Relaxed surfaces of ZrMnSi (Pnma)

Miller indices refer to the conventional cell with roughly a = 6.5 Å, b = 3.9 Å, c = 7.4 Å. A slab's termination, or an adsorbate's site, needn't be the most stable one. Unless it was free, the lattice is the bulk crystal's, which may come from another functional.

A (101) slab (8 Mn, 8 Si and 8 Zr atoms), relaxed in r2SCAN:
24
Lattice="3.8586 0 0 0 10.1139 0 0 0 23.5334" pbc="T T F"
Si 2.894 2.67 7.541
Zr 0.965 4.587 7.651
Zr 2.894 10.05 7.88
Mn 0.965 7.761 8.309
Si 2.894 6.229 8.698
Mn 0.965 1.934 8.857
Mn 2.894 3.889 9.727
Si 0.965 9.745 9.795
Mn 2.894 8.238 10.238
Zr 0.965 5.979 10.765
Zr 2.894 1.143 11.025
Si 0.965 3.147 11.07
Si 2.894 6.967 12.463
Zr 0.965 8.971 12.508
Zr 2.894 4.135 12.768
Mn 0.965 1.876 13.295
Si 2.894 0.369 13.738
Mn 0.965 6.225 13.806
Mn 2.894 8.18 14.676
Si 0.965 3.885 14.835
Mn 2.894 2.353 15.224
Zr 0.965 0.064 15.654
Zr 2.894 5.527 15.883
Si 0.965 7.444 15.992

A (101) slab with N added as an adsorbate (16 Mn, 1 N, 16 Si and 16 Zr atoms, net moment 2.2 μB), relaxed in r2SCAN with the first 24 atoms held:
49
Lattice="7.7172 0 0 0 10.1139 0 0 0 23.5334" pbc="T T F"
Si 2.894 2.67 6.291
Si 6.753 2.67 6.291
Zr 0.965 4.587 6.401
Zr 4.823 4.587 6.401
Zr 2.894 10.05 6.63
Zr 6.753 10.05 6.63
Mn 0.965 7.761 7.059
Mn 4.823 7.761 7.059
Si 2.894 6.229 7.448
Si 6.753 6.229 7.448
Mn 0.965 1.934 7.607
Mn 4.823 1.934 7.607
Mn 2.894 3.889 8.477
Mn 6.753 3.889 8.477
Si 0.965 9.745 8.545
Si 4.823 9.745 8.545
Mn 2.894 8.238 8.988
Mn 6.753 8.238 8.988
Zr 0.965 5.979 9.515
Zr 4.823 5.979 9.515
Zr 2.894 1.143 9.775
Zr 6.753 1.143 9.775
Si 0.965 3.147 9.82
Si 4.823 3.147 9.82
Si 2.894 6.965 11.19
Si 6.753 6.957 11.197
Zr 0.949 8.969 11.275
Zr 4.839 8.969 11.275
Zr 2.894 4.122 11.532
Zr 6.753 4.131 11.529
Mn 0.937 1.883 12.048
Mn 4.851 1.883 12.048
Si 2.894 0.402 12.399
Mn 0.975 6.221 12.544
Mn 4.813 6.221 12.544
Si 6.753 0.374 12.636
Mn 6.753 8.127 13.413
Mn 2.894 8.16 13.37
Si 0.958 3.914 13.575
Si 4.829 3.914 13.575
Mn 2.894 2.424 14.029
Mn 6.753 2.409 14.095
Zr 1.247 0.106 14.557
Zr 4.541 0.106 14.557
Zr 2.894 5.525 14.646
Zr 6.753 5.525 14.659
Si 0.978 7.446 14.733
Si 4.81 7.446 14.733
N 2.894 0.985 15.355

A (101) slab with O added as an adsorbate (16 Mn, 1 O, 16 Si and 16 Zr atoms, net moment 2.3 μB), relaxed in r2SCAN with the first 24 atoms held:
49
Lattice="7.7172 0 0 0 10.1139 0 0 0 23.5334" pbc="T T F"
Si 2.894 2.67 6.291
Si 6.753 2.67 6.291
Zr 0.965 4.587 6.401
Zr 4.823 4.587 6.401
Zr 2.894 10.05 6.63
Zr 6.753 10.05 6.63
Mn 0.965 7.761 7.059
Mn 4.823 7.761 7.059
Si 2.894 6.229 7.448
Si 6.753 6.229 7.448
Mn 0.965 1.934 7.607
Mn 4.823 1.934 7.607
Mn 2.894 3.889 8.477
Mn 6.753 3.889 8.477
Si 0.965 9.745 8.545
Si 4.823 9.745 8.545
Mn 2.894 8.238 8.988
Mn 6.753 8.238 8.988
Zr 0.965 5.979 9.515
Zr 4.823 5.979 9.515
Zr 2.894 1.143 9.775
Zr 6.753 1.143 9.775
Si 0.965 3.147 9.82
Si 4.823 3.147 9.82
Si 2.894 6.949 11.201
Si 6.753 6.963 11.196
Zr 0.987 8.968 11.275
Zr 4.8 8.968 11.273
Zr 2.894 4.122 11.537
Zr 6.753 4.118 11.537
Mn 0.993 1.878 12.041
Mn 4.794 1.879 12.041
Si 6.752 0.4 12.386
Si 2.894 0.368 12.634
Mn 0.956 6.22 12.552
Mn 4.832 6.221 12.553
Mn 2.896 8.132 13.41
Mn 6.752 8.178 13.366
Si 0.972 3.898 13.591
Si 4.816 3.899 13.591
Mn 6.752 2.416 14.006
Mn 2.895 2.379 14.125
Zr 0.694 0.111 14.502
Zr 5.093 0.108 14.498
Zr 6.753 5.547 14.629
Zr 2.894 5.53 14.656
Si 0.959 7.472 14.734
Si 4.83 7.471 14.735
O 6.75 0.963 15.412

A (101) slab (16 Mn, 16 Si and 16 Zr atoms), relaxed in r2SCAN with the first 24 atoms held:
48
Lattice="7.7172 0 0 0 10.1139 0 0 0 23.5334" pbc="T T F"
Si 2.894 2.67 6.291
Si 6.753 2.67 6.291
Zr 0.965 4.587 6.401
Zr 4.823 4.587 6.401
Zr 2.894 10.05 6.63
Zr 6.753 10.05 6.63
Mn 0.965 7.761 7.059
Mn 4.823 7.761 7.059
Si 2.894 6.229 7.448
Si 6.753 6.229 7.448
Mn 0.965 1.934 7.607
Mn 4.823 1.934 7.607
Mn 2.894 3.889 8.477
Mn 6.753 3.889 8.477
Si 0.965 9.745 8.545
Si 4.823 9.745 8.545
Mn 2.894 8.238 8.988
Mn 6.753 8.238 8.988
Zr 0.965 5.979 9.515
Zr 4.823 5.979 9.515
Zr 2.894 1.143 9.775
Zr 6.753 1.143 9.775
Si 0.965 3.147 9.82
Si 4.823 3.147 9.82
Si 2.894 6.967 11.213
Si 6.753 6.967 11.213
Zr 0.965 8.971 11.257
Zr 4.823 8.971 11.257
Zr 2.894 4.135 11.517
Zr 6.752 4.135 11.517
Mn 0.965 1.876 12.045
Mn 4.823 1.877 12.045
Si 2.894 0.37 12.486
Si 6.752 0.369 12.486
Mn 0.965 6.226 12.557
Mn 4.823 6.226 12.556
Mn 2.894 8.181 13.425
Mn 6.752 8.181 13.426
Si 0.965 3.887 13.584
Si 4.823 3.886 13.584
Mn 2.894 2.355 13.973
Mn 6.753 2.354 13.973
Zr 0.965 0.064 14.403
Zr 4.823 0.063 14.403
Zr 2.894 5.527 14.634
Zr 6.753 5.527 14.631
Si 0.965 7.445 14.741
Si 4.823 7.444 14.742
